Relaxed surfaces of NaCuTa2O6 (P42/nmc)

Miller indices refer to the conventional cell with roughly a = 7.7 Å, c = 7.7 Å. A slab's termination, or an adsorbate's site, needn't be the most stable one. Unless it was free, the lattice is the bulk crystal's, which may come from another functional.

A (100) slab (16 Cu, 16 Na, 96 O and 32 Ta atoms), relaxed in r2SCAN with the first 64 atoms held:
160
Lattice="7.6524 0 0 0 15.2504 0 0 0 30.1504" pbc="T T F"
O 3.566 5.719 12.733
O 3.566 13.344 12.733
O 1.913 0.412 12.757
O 7.147 1.906 12.835
O 1.913 3.401 12.757
O 1.913 8.037 12.757
O 7.147 9.532 12.835
O 1.913 11.026 12.757
Ta 0 0 13.169
Ta 3.826 0 13.169
Ta 0 3.813 13.169
Ta 3.826 3.813 13.169
Ta 0 7.625 13.169
Ta 3.826 7.625 13.169
Ta 0 11.438 13.169
Ta 3.826 11.438 13.169
O 0.505 5.719 13.503
O 0.505 13.344 13.503
O 4.086 1.906 13.605
O 5.739 4.224 13.581
O 5.739 7.213 13.581
O 4.086 9.532 13.605
O 5.739 11.85 13.581
O 5.739 14.839 13.581
O 0.26 0.436 15.075
Na 2.081 1.906 15.075
Na 5.907 1.906 15.075
O 0.26 3.376 15.075
O 3.321 4.146 15.075
Cu 1.913 5.719 15.075
Cu 5.739 5.719 15.075
O 3.321 7.291 15.075
O 0.26 8.061 15.075
Na 2.081 9.532 15.075
Na 5.907 9.532 15.075
O 0.26 11.002 15.075
O 3.321 11.772 15.075
Cu 1.913 13.344 15.075
Cu 5.739 13.344 15.075
O 3.321 14.917 15.075
O 4.086 1.906 16.545
O 4.086 9.532 16.545
O 5.739 4.224 16.57
O 0.505 5.719 16.648
O 5.739 7.213 16.57
O 5.739 11.85 16.57
O 0.505 13.344 16.648
O 5.739 14.839 16.57
Ta 0 0 16.982
Ta 3.826 0 16.982
Ta 0 3.813 16.982
Ta 3.826 3.813 16.982
Ta 0 7.625 16.982
Ta 3.826 7.625 16.982
Ta 0 11.438 16.982
Ta 3.826 11.438 16.982
O 7.147 1.906 17.315
O 7.147 9.532 17.315
O 1.913 0.412 17.393
O 1.913 3.401 17.393
O 3.566 5.719 17.418
O 1.913 8.037 17.393
O 1.913 11.026 17.393
O 3.566 13.344 17.418
Na 1.971 9.796 7.116
Na 6.073 9.493 7.369
O 3.583 14.673 7.429
O 0.393 8.129 7.463
O 0.187 11.038 7.457
O 3.161 11.823 7.514
Cu 5.006 13.282 7.671
Cu 1.985 13.621 7.725
O 3.952 9.417 8.622
O 3.943 1.988 8.769
O 0.434 13.482 8.84
O 7.597 1.933 8.891
O 5.774 4.03 8.924
O 0.37 5.609 8.898
O 5.741 7.345 8.902
O 5.679 11.83 8.888
O 5.796 15.068 9.038
Ta 0.045 7.595 9.134
Ta 3.786 0.055 9.187
Ta 7.603 11.397 9.196
Ta 3.692 11.466 9.239
O 3.643 5.715 9.34
Ta 0.003 0.041 9.407
Ta 7.634 3.83 9.403
Ta 3.918 3.754 9.461
Ta 3.925 7.695 9.477
O 7.198 9.52 9.681
O 1.948 0.405 9.835
O 1.966 3.588 9.753
O 1.979 7.851 9.757
O 1.864 11.055 9.818
O 3.587 13.349 9.818
Na 1.765 5.826 11.138
Cu 5.849 9.879 11.092
Cu 1.953 1.924 11.197
O 4.396 3.501 11.246
O 7.327 4.13 11.216
Cu 1.834 9.498 11.217
Na 1.766 13.257 11.249
Na 5.522 13.308 11.187
O 7.393 14.89 11.22
O 4.289 0.357 11.261
Na 5.667 5.797 11.276
O 7.435 7.188 11.299
O 4.381 7.911 11.261
O 4.292 11.057 11.286
O 7.383 11.919 11.302
Cu 5.647 1.689 11.611
Cu 5.647 9.314 18.54
O 7.383 4.294 18.848
O 4.381 0.285 18.889
Cu 1.834 1.873 18.933
O 4.292 3.432 18.864
Na 1.766 5.632 18.902
O 7.393 7.265 18.931
O 4.289 7.983 18.889
O 4.396 11.126 18.904
O 7.327 11.756 18.935
Na 5.667 13.422 18.874
O 7.435 14.813 18.852
Na 5.522 5.682 18.964
Cu 1.953 9.549 18.954
Na 1.765 13.451 19.012
Cu 5.849 2.254 19.059
O 1.864 3.43 20.332
O 3.587 5.724 20.332
O 1.948 8.031 20.316
O 1.979 0.226 20.393
O 1.966 11.213 20.397
O 7.198 1.895 20.47
Ta 3.925 0.07 20.673
Ta 0.003 7.666 20.744
Ta 3.918 11.379 20.69
Ta 7.634 11.456 20.747
O 3.643 13.34 20.811
Ta 3.692 3.841 20.911
Ta 7.603 3.771 20.954
Ta 3.786 7.68 20.963
Ta 0.045 15.22 21.016
O 5.796 7.443 21.112
O 5.774 11.655 21.226
O 5.741 14.97 21.248
O 5.679 4.205 21.263
O 0.434 5.857 21.31
O 7.597 9.558 21.26
O 0.37 13.234 21.253
O 3.943 9.613 21.381
O 3.952 1.791 21.528
Cu 1.985 5.996 22.426
Cu 5.006 5.657 22.48
O 3.161 4.197 22.637
O 0.393 0.504 22.687
O 0.187 3.413 22.694
O 3.583 7.048 22.721
Na 6.073 1.868 22.781
Na 1.971 2.171 23.035

A (001) slab (16 Cu, 16 Na, 96 O and 32 Ta atoms), relaxed in r2SCAN with the first 64 atoms held:
160
Lattice="7.6252 0 0 0 15.2504 0 0 0 30.3725" pbc="T T F"
O 5.719 4.146 12.852
O 5.719 7.291 12.852
O 5.719 11.772 12.852
O 5.719 14.917 12.852
O 0.436 5.719 13.097
O 3.376 5.719 13.097
O 0.436 13.344 13.097
O 3.376 13.344 13.097
Ta 0 0 13.357
Ta 3.813 0 13.357
Ta 0 3.813 13.357
Ta 3.813 3.813 13.357
Ta 0 7.625 13.357
Ta 3.813 7.625 13.357
Ta 0 11.438 13.357
Ta 3.813 11.438 13.357
O 4.249 1.906 13.617
O 7.189 1.906 13.617
O 4.249 9.532 13.617
O 7.189 9.532 13.617
O 1.906 0.334 13.862
O 1.906 3.479 13.862
O 1.906 7.959 13.862
O 1.906 11.104 13.862
Na 1.906 5.719 15.102
Na 1.906 13.344 15.102
Cu 1.906 1.906 15.27
O 4.224 4.224 15.27
O 7.213 4.224 15.27
Cu 5.719 5.719 15.27
O 4.224 7.213 15.27
O 7.213 7.213 15.27
Cu 1.906 9.532 15.27
O 4.224 11.85 15.27
O 7.213 11.85 15.27
Cu 5.719 13.344 15.27
O 4.224 14.839 15.27
O 7.213 14.839 15.27
Na 5.719 1.906 15.438
Na 5.719 9.532 15.438
O 0.334 1.906 16.678
O 3.479 1.906 16.678
O 0.334 9.532 16.678
O 3.479 9.532 16.678
O 1.906 4.249 16.923
O 1.906 7.189 16.923
O 1.906 11.874 16.923
O 1.906 14.814 16.923
Ta 0 0 17.183
Ta 3.813 0 17.183
Ta 0 3.813 17.183
Ta 3.813 3.813 17.183
Ta 0 7.625 17.183
Ta 3.813 7.625 17.183
Ta 0 11.438 17.183
Ta 3.813 11.438 17.183
O 5.719 0.436 17.443
O 5.719 3.376 17.443
O 5.719 8.061 17.443
O 5.719 11.002 17.443
O 4.146 5.719 17.688
O 7.291 5.719 17.688
O 4.146 13.344 17.688
O 7.291 13.344 17.688
Na 1.906 13.413 7.403
Na 5.719 1.395 7.511
Na 5.719 10.118 7.482
Cu 5.719 13.375 7.459
O 4.225 14.778 7.648
O 7.213 14.778 7.648
O 4.231 11.95 7.666
O 7.207 11.95 7.666
O 0.081 9.315 8.644
O 3.732 9.315 8.644
Cu 1.906 9.815 8.657
O 0.185 1.978 8.874
O 3.628 1.978 8.874
O 1.906 4.167 9.068
O 1.906 7.19 9.151
O 1.906 11.807 9.237
O 5.719 3.615 9.275
O 1.906 14.889 9.265
Ta 3.834 0.023 9.374
Ta 7.603 0.023 9.374
Ta 3.906 11.605 9.442
Ta 7.532 11.605 9.442
Ta 0.06 3.732 9.567
Ta 3.753 3.732 9.567
Ta 0.048 7.655 9.631
Ta 3.764 7.655 9.631
O 4.085 5.715 9.712
O 7.353 5.715 9.712
O 5.719 7.847 9.659
O 5.719 0.466 9.785
O 5.719 10.956 9.796
O 4.139 13.38 10.082
O 7.298 13.38 10.082
Na 1.906 5.69 11.266
Cu 5.719 5.682 11.339
Cu 1.906 9.746 11.342
Na 1.906 13.439 11.274
O 0.388 3.398 11.357
O 3.425 3.398 11.357
O 0.437 8.065 11.392
O 3.376 8.065 11.392
O 0.357 11.003 11.443
O 3.456 11.003 11.443
O 0.364 0.436 11.464
O 3.448 0.436 11.464
Cu 1.906 1.706 11.458
Cu 5.719 13.376 11.498
Na 5.719 1.754 11.64
Na 5.719 9.637 11.63
Na 1.906 13.334 18.881
O 0.331 3.34 19.05
O 3.481 3.34 19.05
Na 1.906 5.773 19.019
O 0.329 8.104 19.038
O 3.483 8.104 19.038
O 0.484 0.277 19.129
O 3.329 0.277 19.129
Cu 5.719 5.923 19.109
O 0.471 11.117 19.112
O 3.341 11.117 19.112
Cu 1.906 2.157 19.187
Cu 1.906 9.293 19.208
Cu 5.719 13.267 19.156
Na 5.719 2.076 19.3
Na 5.719 9.387 19.288
O 5.719 11.66 20.433
O 5.719 14.973 20.381
O 5.719 4.026 20.513
O 5.719 7.456 20.55
O 0.306 5.741 20.683
O 3.507 5.741 20.683
Ta 0.032 11.41 20.919
Ta 3.78 11.41 20.919
Ta 3.833 15.238 20.91
Ta 7.605 15.238 20.91
Ta 3.896 3.944 21.226
Ta 7.542 3.944 21.226
Ta 3.845 7.632 21.26
Ta 7.593 7.632 21.26
O 1.906 7.859 21.438
O 1.906 11.42 21.404
O 3.833 13.339 21.403
O 7.605 13.339 21.403
O 4.219 1.733 21.471
O 7.219 1.733 21.471
O 4.136 9.675 21.483
O 7.302 9.675 21.483
O 1.906 15.229 21.523
O 1.906 3.708 21.591
Cu 1.906 1.867 21.74
O 4.291 4.372 22.922
O 7.147 4.372 22.922
O 4.223 7.11 22.94
O 7.215 7.11 22.94
Cu 5.719 5.771 23.141
Na 1.906 5.814 23.172
